Relaxed structures: Pm-3m LaCd(100) on I4/mmm NbPd3(001)

1 cell of LaCd(100) on 1 of NbPd3(001), with [001] along [100]; the film is strained by −0.2% and −0.2% in the plane and +0.4% along its normal. The learned potential PET-MAD placed the film on the substrate, for up to three pairs of terminations. DFT then relaxed up to 6 Å on each side of the interface, with the rest of the substrate held and the rest of the film rigid, and the same atoms of each slab alone.

The interface (3 Cd, 3 La, 3 Nb and 9 Pd atoms), relaxed in r2SCAN+rVV10:
18
Lattice="3.8963 0 0 0 3.8963 0 0 0 35.84" pbc="T T F"
Pd 3.894 0.004 6.961
Nb 1.949 1.952 7.021
Pd 1.949 0.001 8.935
Pd 0.002 1.949 8.936
Pd 1.949 1.95 10.938
Nb 3.892 0.002 10.975
Pd 1.947 0.002 12.941
Pd 3.895 1.95 12.941
Pd 3.895 0.001 14.929
Nb 1.947 1.95 14.97
Pd 1.947 0.002 16.937
Pd 3.895 1.949 16.937
La 0.007 3.893 19.154
Cd 1.957 1.944 21.334
La 0.009 3.892 23.192
Cd 1.958 1.944 25.171
La 0.005 3.882 27.136
Cd 1.955 1.934 28.965

The strained slab of Pm-3m LaCd(100) alone (3 Cd and 3 La atoms), relaxed in r2SCAN+rVV10:
6
Lattice="3.8963 0 0 0 3.8963 0 0 0 23.04" pbc="T T F"
La 0.014 0.003 6.671
Cd 1.963 1.95 8.502
La 0.015 0.001 10.471
Cd 1.962 1.949 12.481
La 0.009 3.887 14.446
Cd 1.96 1.939 16.276

The interface (3 Cd, 3 La, 3 Nb and 9 Pd atoms), relaxed in r2SCAN+rVV10:
18
Lattice="3.8963 0 0 0 3.8963 0 0 0 34.56" pbc="T T F"
Pd 1.95 0.003 6.743
Pd 0.002 1.951 6.744
Nb 0.003 0.004 8.591
Pd 1.947 1.95 8.611
Pd 1.95 0.001 10.618
Pd 0.002 1.949 10.619
Pd 0.001 0 12.6
Nb 1.95 1.949 12.576
Pd 1.95 0 14.628
Pd 0.002 1.949 14.61
Nb 0.001 0 16.504
Pd 1.95 1.948 16.691
Cd 0.001 1.948 18.639
La 1.949 0 20.173
Cd 0.001 1.947 22.21
La 1.949 3.896 24.188
Cd 0.004 1.943 26.215
La 1.951 3.889 27.976

The strained slab of Pm-3m LaCd(100) alone (3 Cd and 3 La atoms), relaxed in r2SCAN+rVV10:
6
Lattice="3.8963 0 0 0 3.8963 0 0 0 23.04" pbc="T T F"
Cd 3.894 1.946 6.578
La 1.946 3.894 8.515
Cd 3.894 1.946 10.502
La 1.945 3.895 12.49
Cd 0 1.942 14.517
La 1.947 3.889 16.278

The interface (3 Cd, 3 La, 3 Nb and 9 Pd atoms), relaxed in r2SCAN+rVV10:
18
Lattice="3.8963 0 0 0 3.8963 0 0 0 35.84" pbc="T T F"
Pd 1.95 0.003 6.851
Pd 0.002 1.951 6.851
Nb 0.003 0.004 8.699
Pd 1.947 1.95 8.719
Pd 1.95 0.001 10.726
Pd 0.002 1.949 10.726
Nb 1.95 1.95 12.686
Pd 0.001 3.893 12.714
Pd 0.002 1.95 14.715
Pd 1.95 3.889 14.718
Nb 0.002 0.049 16.67
Pd 1.95 1.922 16.771
La 1.952 3.373 19.268
Cd 0.005 1.45 21.399
La 1.954 3.413 23.276
Cd 0.006 1.458 25.286
La 1.949 3.396 27.251
Cd 0.003 1.448 29.08
